Relaxed surfaces of CdZn7Se8 (F-43m)

Miller indices refer to the conventional cell with roughly a = 11.6 Å. A slab's termination, or an adsorbate's site, needn't be the most stable one. Unless it was free, the lattice is the bulk crystal's, which may come from another functional.

A (110) slab (2 Cd, 16 Se and 14 Zn atoms), relaxed in r2SCAN with the first 16 atoms held:
32
Lattice="8.0974 0 0 0 11.4515 0 0 0 20.5473" pbc="T T F"
Cd 0 0 9.309
Zn 4.049 0.009 9.309
Se 2.025 4.294 9.309
Se 6.072 4.294 9.309
Zn 0 5.726 9.309
Zn 4.049 5.717 9.309
Se 2.119 9.953 9.309
Se 5.979 9.953 9.309
Se 4.049 7.224 11.239
Se 4.049 1.432 11.332
Zn 2.031 2.863 11.326
Zn 6.067 2.863 11.326
Se 0 7.158 11.334
Zn 2.018 8.589 11.339
Zn 6.08 8.589 11.339
Se 0 1.498 11.427
Se 0 1.426 7.044
Se 4.049 1.304 7.233
Se 4.049 6.94 7.171
Se 0 7.014 7.229
Zn 2.02 2.453 7.757
Zn 6.077 2.453 7.757
Zn 2.057 8.088 7.796
Zn 6.04 8.088 7.796
Zn 0 5.266 12.825
Zn 0 11.017 12.849
Zn 4.049 11 12.822
Cd 4.049 5.313 12.969
Se 2.023 9.885 13.416
Se 6.074 9.885 13.416
Se 1.91 4.038 13.485
Se 6.187 4.038 13.485

A (110) slab with O added as an adsorbate (2 Cd, 1 O, 16 Se and 14 Zn atoms), relaxed in r2SCAN with the first 16 atoms held:
33
Lattice="8.0974 0 0 0 11.4515 0 0 0 20.5473" pbc="T T F"
Se 0 1.426 5.794
Se 4.049 6.94 5.921
Se 4.049 1.304 5.983
Se 0 7.014 5.979
Zn 2.02 2.453 6.507
Zn 6.077 2.453 6.507
Zn 2.057 8.088 6.546
Zn 6.04 8.088 6.546
Cd 0 0 8.059
Zn 4.049 0.009 8.059
Se 2.025 4.294 8.059
Se 6.072 4.294 8.059
Zn 0 5.726 8.059
Zn 4.049 5.717 8.059
Se 2.119 9.953 8.059
Se 5.979 9.953 8.059
Se 4.086 1.53 9.997
Se 3.987 7.216 9.995
Se 8.059 7.17 10.092
Zn 6.002 8.601 10.132
Se 0.002 1.462 10.238
Zn 2.034 2.922 10.202
Zn 6.113 2.95 10.168
Zn 1.982 8.661 10.158
Zn 8.093 5.316 11.615
Zn 7.841 10.954 11.586
Zn 4.2 11.346 11.709
Cd 4.038 5.345 11.759
Se 5.882 9.814 12.232
Se 1.894 4.09 12.324
Se 6.185 4.093 12.314
Se 1.638 9.723 12.348
O 2.592 11.202 12.627

A (110) slab with O added as an adsorbate (2 Cd, 1 O, 16 Se and 14 Zn atoms), relaxed in r2SCAN with the first 16 atoms held:
33
Lattice="8.0974 0 0 0 11.4515 0 0 0 20.5473" pbc="T T F"
Se 0 1.426 5.794
Se 4.049 6.94 5.921
Se 4.049 1.304 5.983
Se 0 7.014 5.979
Zn 2.02 2.453 6.507
Zn 6.077 2.453 6.507
Zn 2.057 8.088 6.546
Zn 6.04 8.088 6.546
Cd 0 0 8.059
Zn 4.049 0.009 8.059
Se 2.025 4.294 8.059
Se 6.072 4.294 8.059
Zn 0 5.726 8.059
Zn 4.049 5.717 8.059
Se 2.119 9.953 8.059
Se 5.979 9.953 8.059
Se 4.102 1.442 10.046
Se 4.025 7.225 10.002
Zn 2.061 2.849 10.097
Se 8.083 7.165 10.081
Se 0.003 1.554 10.22
Zn 6.06 2.992 10.193
Zn 2.004 8.632 10.165
Zn 6.057 8.627 10.152
O 2.599 3.837 11.629
Zn 0.008 11.066 11.625
Zn 4.059 11.054 11.573
Zn 8.024 5.54 11.849
Cd 4.121 5.529 11.921
Se 2.035 9.941 12.209
Se 6.08 9.928 12.205
Se 6.194 4.111 12.346
Se 1.841 4.735 13.054

A (110) slab with O added as an adsorbate (2 Cd, 1 O, 16 Se and 14 Zn atoms), relaxed in r2SCAN with the first 16 atoms held:
33
Lattice="8.0974 0 0 0 11.4515 0 0 0 20.5473" pbc="T T F"
Se 1.91 4.038 5.812
Se 6.187 4.038 5.812
Se 2.023 9.885 5.882
Se 6.074 9.885 5.882
Cd 4.049 5.313 6.328
Zn 0 11.017 6.449
Zn 0 5.266 6.472
Zn 4.049 11 6.475
Se 0 1.498 7.87
Se 4.049 1.432 7.965
Zn 2.031 2.863 7.971
Zn 6.067 2.863 7.971
Se 0 7.158 7.963
Zn 2.018 8.589 7.958
Zn 6.08 8.589 7.958
Se 4.049 7.224 8.059
Se 6.105 4.395 9.878
Zn 4.003 0.067 10.044
Se 2.023 4.279 9.988
Zn 0.039 5.793 10.038
Se 2.048 9.984 10.018
Se 5.939 9.964 10.002
Zn 4.049 5.756 10.113
Cd 8.014 0.113 10.164
Zn 1.747 2.45 11.517
Zn 2.041 8.13 11.531
Zn 6.024 8.12 11.531
Zn 6.175 2.878 11.71
Se 8.084 7.043 12.117
Se 3.641 1.167 12.211
Se 4.029 6.989 12.202
Se 7.894 1.484 12.415
O 4.471 2.742 12.436

A (110) slab with O added as an adsorbate (2 Cd, 1 O, 16 Se and 14 Zn atoms), relaxed in r2SCAN with the first 16 atoms held:
33
Lattice="8.0974 0 0 0 11.4515 0 0 0 20.5473" pbc="T T F"
Se 0 1.426 5.794
Se 4.049 6.94 5.921
Se 4.049 1.304 5.983
Se 0 7.014 5.979
Zn 2.02 2.453 6.507
Zn 6.077 2.453 6.507
Zn 2.057 8.088 6.546
Zn 6.04 8.088 6.546
Cd 0 0 8.059
Zn 4.049 0.009 8.059
Se 2.025 4.294 8.059
Se 6.072 4.294 8.059
Zn 0 5.726 8.059
Zn 4.049 5.717 8.059
Se 2.119 9.953 8.059
Se 5.979 9.953 8.059
Se 4.027 1.452 10.048
Se 4.035 7.252 9.965
Se 8.072 7.1 10.128
Zn 6.082 8.621 10.149
Se 0.01 1.568 10.208
Zn 6.016 2.916 10.154
Zn 2.076 3 10.174
Zn 1.991 8.613 10.177
Zn 7.873 5.178 11.569
Zn 4.027 11.047 11.57
Zn 8.085 11.081 11.613
Cd 4.198 5.685 11.968
Se 2.004 9.937 12.206
Se 6.059 9.939 12.189
Se 5.991 3.973 12.34
Se 1.613 3.917 12.412
O 2.412 5.398 13.009

A (110) slab (2 Cd, 16 Se and 14 Zn atoms), relaxed in r2SCAN with the first 16 atoms held:
32
Lattice="8.0974 0 0 0 11.4515 0 0 0 20.5473" pbc="T T F"
Se 1.91 4.038 5.812
Se 6.187 4.038 5.812
Se 2.023 9.885 5.882
Se 6.074 9.885 5.882
Cd 4.049 5.313 6.328
Zn 0 11.017 6.449
Zn 0 5.266 6.472
Zn 4.049 11 6.475
Se 0 1.498 7.87
Se 4.049 1.432 7.965
Zn 2.031 2.863 7.971
Zn 6.067 2.863 7.971
Se 0 7.158 7.963
Zn 2.018 8.589 7.958
Zn 6.08 8.589 7.958
Se 4.049 7.224 8.059
Se 2.021 4.34 9.944
Se 6.064 4.34 9.943
Se 2.089 9.98 10.007
Se 6 9.978 10.007
Zn 4.044 0.04 10.061
Zn 4.042 5.783 10.094
Zn 8.089 5.781 10.053
Cd 8.091 0.136 10.184
Zn 6.073 2.553 11.543
Zn 2.041 8.141 11.537
Zn 6.038 8.135 11.532
Zn 2.04 2.556 11.551
Se 4.056 1.385 12.098
Se 8.089 7.047 12.125
Se 4.039 7.002 12.198
Se 0.007 1.593 12.366

A (110) slab with S added as an adsorbate (2 Cd, 1 S, 16 Se and 14 Zn atoms), relaxed in r2SCAN with the first 16 atoms held:
33
Lattice="8.0974 0 0 0 11.4515 0 0 0 20.5473" pbc="T T F"
Se 0 1.426 5.794
Se 4.049 6.94 5.921
Se 4.049 1.304 5.983
Se 0 7.014 5.979
Zn 2.02 2.453 6.507
Zn 6.077 2.453 6.507
Zn 2.057 8.088 6.546
Zn 6.04 8.088 6.546
Cd 0 0 8.059
Zn 4.049 0.009 8.059
Se 2.025 4.294 8.059
Se 6.072 4.294 8.059
Zn 0 5.726 8.059
Zn 4.049 5.717 8.059
Se 2.119 9.953 8.059
Se 5.979 9.953 8.059
Se 0.007 7.191 10.043
Se 4.066 7.174 10.028
Se 4.004 1.481 10.059
Zn 6.046 2.932 10.121
Zn 2.052 8.616 10.146
Se 8.092 1.537 10.176
Zn 1.993 3 10.201
Zn 6.072 8.62 10.161
Zn 4.04 11.07 11.572
Zn 8.091 11.068 11.608
Zn 0.026 5.669 11.899
Cd 3.98 5.452 11.972
Se 2.022 9.934 12.189
Se 6.062 9.946 12.197
Se 1.785 4.153 12.337
Se 5.799 3.447 12.505
S 6.286 5.565 13.227

A (110) slab with S added as an adsorbate (2 Cd, 1 S, 16 Se and 14 Zn atoms), relaxed in r2SCAN with the first 16 atoms held:
33
Lattice="8.0974 0 0 0 11.4515 0 0 0 20.5473" pbc="T T F"
Se 0 1.426 5.794
Se 4.049 6.94 5.921
Se 4.049 1.304 5.983
Se 0 7.014 5.979
Zn 2.02 2.453 6.507
Zn 6.077 2.453 6.507
Zn 2.057 8.088 6.546
Zn 6.04 8.088 6.546
Cd 0 0 8.059
Zn 4.049 0.009 8.059
Se 2.025 4.294 8.059
Se 6.072 4.294 8.059
Zn 0 5.726 8.059
Zn 4.049 5.717 8.059
Se 2.119 9.953 8.059
Se 5.979 9.953 8.059
Se 3.983 7.233 9.996
Se 4.062 1.416 10.082
Se 0.009 1.576 10.132
Se 8.096 7.164 10.085
Zn 6.066 8.576 10.077
Zn 2.071 2.938 10.17
Zn 6.05 2.937 10.189
Zn 1.976 8.706 10.199
Zn 8.092 5.309 11.617
Zn 3.975 11.088 11.727
Cd 4.049 5.386 11.781
Zn 0.042 -0.001 11.92
S 5.478 9.32 12.187
Se 1.912 4.09 12.309
Se 6.18 4.096 12.322
Se 1.884 10.002 12.257
Se 6.139 11.248 13.227

A (110) slab (2 Cd, 16 Se and 14 Zn atoms), relaxed in r2SCAN with the first 16 atoms held:
32
Lattice="8.0974 0 0 0 11.4515 0 0 0 20.5473" pbc="T T F"
Se 0 1.426 5.794
Se 4.049 6.94 5.921
Se 4.049 1.304 5.983
Se 0 7.014 5.979
Zn 2.02 2.453 6.507
Zn 6.077 2.453 6.507
Zn 2.057 8.088 6.546
Zn 6.04 8.088 6.546
Cd 0 0 8.059
Zn 4.049 0.009 8.059
Se 2.025 4.294 8.059
Se 6.072 4.294 8.059
Zn 0 5.726 8.059
Zn 4.049 5.717 8.059
Se 2.119 9.953 8.059
Se 5.979 9.953 8.059
Se 4.048 7.23 10.002
Se 4.046 1.478 10.06
Se 0.001 7.165 10.083
Se 8.094 1.529 10.186
Zn 2.027 2.941 10.18
Zn 6.063 2.943 10.18
Zn 2.022 8.628 10.16
Zn 6.076 8.626 10.161
Zn 8.095 5.321 11.616
Zn 4.047 11.068 11.571
Zn 8.096 11.066 11.618
Cd 4.045 5.365 11.769
Se 2.028 9.943 12.203
Se 6.066 9.944 12.203
Se 1.904 4.098 12.319
Se 6.187 4.1 12.319

A (110) slab (2 Cd, 16 Se and 14 Zn atoms), relaxed in RPBE with the first 16 atoms held:
32
Lattice="8.3009 0 0 0 11.7392 0 0 0 20.6971" pbc="T T F"
Cd 0 0 9.357
Zn 4.15 0.005 9.357
Se 2.077 4.401 9.357
Se 6.224 4.401 9.357
Zn 0 5.87 9.357
Zn 4.15 5.864 9.357
Se 2.167 10.207 9.357
Se 6.134 10.207 9.357
Se 4.15 7.402 11.34
Se 4.15 1.469 11.43
Zn 2.079 2.935 11.428
Zn 6.222 2.935 11.428
Se 0 7.338 11.434
Zn 2.071 8.804 11.436
Zn 6.229 8.804 11.436
Se 0 1.532 11.523
Se 0 1.464 7.049
Se 4.15 1.342 7.237
Se 4.15 7.13 7.178
Se 0 7.195 7.232
Zn 2.072 2.524 7.758
Zn 6.229 2.524 7.758
Zn 2.105 8.305 7.797
Zn 6.195 8.305 7.797
Zn 0 5.409 12.971
Zn 0 11.302 12.994
Zn 4.15 11.287 12.967
Cd 4.15 5.459 13.123
Se 1.962 4.156 13.626
Se 6.339 4.156 13.626
Se 2.074 10.139 13.557
Se 6.226 10.139 13.557

A (110) slab (2 Cd, 16 Se and 14 Zn atoms), relaxed in RPBE with the first 16 atoms held:
32
Lattice="8.3009 0 0 0 11.7392 0 0 0 20.6971" pbc="T T F"
Se 1.962 4.156 5.821
Se 6.339 4.156 5.821
Se 2.074 10.139 5.89
Se 6.226 10.139 5.89
Cd 4.15 5.459 6.324
Zn 0 5.409 6.476
Zn 0 11.302 6.453
Zn 4.15 11.287 6.48
Se 0 1.532 7.924
Se 4.15 1.469 8.017
Zn 2.079 2.935 8.019
Zn 6.222 2.935 8.019
Se 0 7.338 8.013
Zn 2.071 8.804 8.011
Zn 6.229 8.804 8.011
Se 4.15 7.402 8.107
Se 2.077 4.443 10.05
Se 6.224 4.443 10.05
Se 2.153 10.23 10.113
Se 6.148 10.23 10.113
Zn 4.15 0.059 10.18
Zn 0 5.927 10.157
Zn 4.15 5.921 10.195
Cd 0 0.113 10.288
Zn 2.08 2.634 11.707
Zn 6.221 2.634 11.707
Zn 2.104 8.353 11.683
Zn 6.197 8.353 11.683
Se 4.15 1.436 12.256
Se 0 7.233 12.27
Se 4.15 7.18 12.339
Se 0 1.621 12.506

A (110) slab with H added as an adsorbate (2 Cd, 1 H, 16 Se and 14 Zn atoms), relaxed in RPBE with the first 16 atoms held:
33
Lattice="8.3009 0 0 0 11.7392 0 0 0 20.6971" pbc="T T F"
Se 1.962 4.156 5.821
Se 6.339 4.156 5.821
Se 2.074 10.139 5.89
Se 6.226 10.139 5.89
Cd 4.15 5.459 6.324
Zn 0 5.409 6.476
Zn 0 11.302 6.453
Zn 4.15 11.287 6.48
Se 0 1.532 7.924
Se 4.15 1.469 8.017
Zn 2.079 2.935 8.019
Zn 6.222 2.935 8.019
Se 0 7.338 8.013
Zn 2.071 8.804 8.011
Zn 6.229 8.804 8.011
Se 4.15 7.402 8.107
Zn -0.001 5.798 10.015
Se 2.095 4.419 10.08
Se 6.204 4.42 10.081
Se 2.16 10.244 10.127
Se 6.142 10.242 10.13
Zn 4.152 0.097 10.172
Zn 4.149 5.937 10.192
Cd 0 0.156 10.304
Zn 2.09 2.611 11.751
Zn 6.211 2.611 11.751
Zn 2.355 8.505 11.806
Zn 5.941 8.509 11.819
Se 8.299 7.48 12.04
Se 4.151 1.407 12.298
Se 4.147 7.064 12.469
Se 0 1.632 12.558
H 0.003 6.51 13.167

A (110) slab with H added as an adsorbate (2 Cd, 1 H, 16 Se and 14 Zn atoms), relaxed in RPBE with the first 16 atoms held:
33
Lattice="8.3009 0 0 0 11.7392 0 0 0 20.6971" pbc="T T F"
Se 0 1.464 5.799
Se 4.15 7.13 5.928
Se 4.15 1.342 5.987
Se 0 7.195 5.982
Zn 2.072 2.524 6.508
Zn 6.229 2.524 6.508
Zn 2.105 8.305 6.547
Zn 6.195 8.305 6.547
Cd 0 0 8.107
Zn 4.15 0.005 8.107
Se 2.077 4.401 8.107
Se 6.224 4.401 8.107
Zn 0 5.87 8.107
Zn 4.15 5.864 8.107
Se 2.167 10.207 8.107
Se 6.134 10.207 8.107
Se 0.009 7.384 10.143
Se 4.126 1.497 10.188
Zn 6.208 2.908 10.154
Se 4.158 7.302 10.196
Zn 2.162 8.82 10.232
Se 0.011 1.557 10.313
Zn 2.099 3.076 10.305
Zn 6.142 8.825 10.255
Zn 0.141 5.533 11.681
Zn 4.149 11.321 11.735
Zn 8.3 11.307 11.751
Se 6.216 4.518 12.176
Se 2.083 10.155 12.34
Se 6.217 10.168 12.356
Se 1.88 4.178 12.525
Cd 3.765 6.14 12.747
H 6.684 3.553 13.199

A (110) slab with H added as an adsorbate (2 Cd, 1 H, 16 Se and 14 Zn atoms, net moment 1 μB), relaxed in RPBE with the first 16 atoms held:
33
Lattice="8.3009 0 0 0 11.7392 0 0 0 20.6971" pbc="T T F"
Se 0 1.464 5.799
Se 4.15 7.13 5.928
Se 4.15 1.342 5.987
Se 0 7.195 5.982
Zn 2.072 2.524 6.508
Zn 6.229 2.524 6.508
Zn 2.105 8.305 6.547
Zn 6.195 8.305 6.547
Cd 0 0 8.107
Zn 4.15 0.005 8.107
Se 2.077 4.401 8.107
Se 6.224 4.401 8.107
Zn 0 5.87 8.107
Zn 4.15 5.864 8.107
Se 2.167 10.207 8.107
Se 6.134 10.207 8.107
Se 4.126 1.498 10.177
Zn 6.202 2.924 10.163
Se 4.161 7.287 10.201
Se 0.006 7.361 10.16
Zn 2.164 8.801 10.227
Se 0.011 1.573 10.306
Zn 2.112 3.093 10.306
Zn 6.145 8.809 10.255
Zn 0.091 5.49 11.709
Zn 4.151 11.322 11.721
Zn 8.295 11.324 11.741
Se 6.151 4.508 12.175
Se 2.078 10.169 12.322
Se 6.22 10.177 12.344
Se 1.897 4.181 12.519
Cd 3.606 6.316 12.824
H 6.643 3.522 13.168

A (110) slab with H added as an adsorbate (2 Cd, 1 H, 16 Se and 14 Zn atoms), relaxed in RPBE with the first 16 atoms held:
33
Lattice="8.3009 0 0 0 11.7392 0 0 0 20.6971" pbc="T T F"
Se 0 1.464 5.799
Se 4.15 7.13 5.928
Se 4.15 1.342 5.987
Se 0 7.195 5.982
Zn 2.072 2.524 6.508
Zn 6.229 2.524 6.508
Zn 2.105 8.305 6.547
Zn 6.195 8.305 6.547
Cd 0 0 8.107
Zn 4.15 0.005 8.107
Se 2.077 4.401 8.107
Se 6.224 4.401 8.107
Zn 0 5.87 8.107
Zn 4.15 5.864 8.107
Se 2.167 10.207 8.107
Se 6.134 10.207 8.107
Se 4.17 7.379 10.145
Zn 2.068 8.708 10.131
Se 4.162 1.528 10.172
Se 8.277 7.32 10.215
Se 8.294 1.568 10.296
Zn 2.078 3.051 10.301
Zn 6.231 3.055 10.273
Zn 6.22 8.863 10.269
Zn 8.3 5.443 11.801
Zn 4.387 11.529 11.854
Cd 4.165 5.483 11.965
Zn 8.038 11.546 11.951
Se 2.067 10.454 12.107
Se 1.963 4.205 12.505
Se 6.351 4.182 12.497
Se 6.202 10.099 12.49
H 2.105 9.559 13.292

A (110) slab (2 Cd, 16 Se and 14 Zn atoms), relaxed in RPBE with the first 16 atoms held:
32
Lattice="8.3009 0 0 0 11.7392 0 0 0 20.6971" pbc="T T F"
Se 0 1.464 5.799
Se 4.15 7.13 5.928
Se 4.15 1.342 5.987
Se 0 7.195 5.982
Zn 2.072 2.524 6.508
Zn 6.229 2.524 6.508
Zn 2.105 8.305 6.547
Zn 6.195 8.305 6.547
Cd 0 0 8.107
Zn 4.15 0.005 8.107
Se 2.077 4.401 8.107
Se 6.224 4.401 8.107
Zn 0 5.87 8.107
Zn 4.15 5.864 8.107
Se 2.167 10.207 8.107
Se 6.134 10.207 8.107
Se 4.149 7.407 10.111
Se 4.148 1.511 10.162
Se 8.298 7.347 10.182
Se 8.298 1.557 10.279
Zn 2.076 3.012 10.286
Zn 6.216 3.015 10.286
Zn 2.075 8.85 10.268
Zn 6.222 8.851 10.265
Zn 4.149 11.357 11.724
Zn 8.3 5.469 11.758
Zn 8.3 11.358 11.764
Cd 4.15 5.509 11.922
Se 2.078 10.199 12.352
Se 6.22 10.198 12.351
Se 1.955 4.216 12.458
Se 6.342 4.215 12.46
